Relaxed crystal structures

K2PtBr6 (P4/mnc), relaxed in PBE:
{"group": "P4/mnc", "cell": {"a": 7.332, "c": 10.985}, "sites": [["K", "4d", 0, 0.5, 0.25], ["Pt", "2a", 0, 0, 0], ["Br", "4e", 0, 0, 0.228], ["Br", "8h", 0.1953, 0.2806, 0]]}

K2PdCl6 (P4/mnc), relaxed in PBE:
{"group": "P4/mnc", "cell": {"a": 7.012, "c": 10.148}, "sites": [["K", "4d", 0, 0.5, 0.25], ["Pd", "2a", 0, 0, 0], ["Cl", "4e", 0, 0, 0.2311], ["Cl", "8h", 0.207, 0.2628, 0]]}
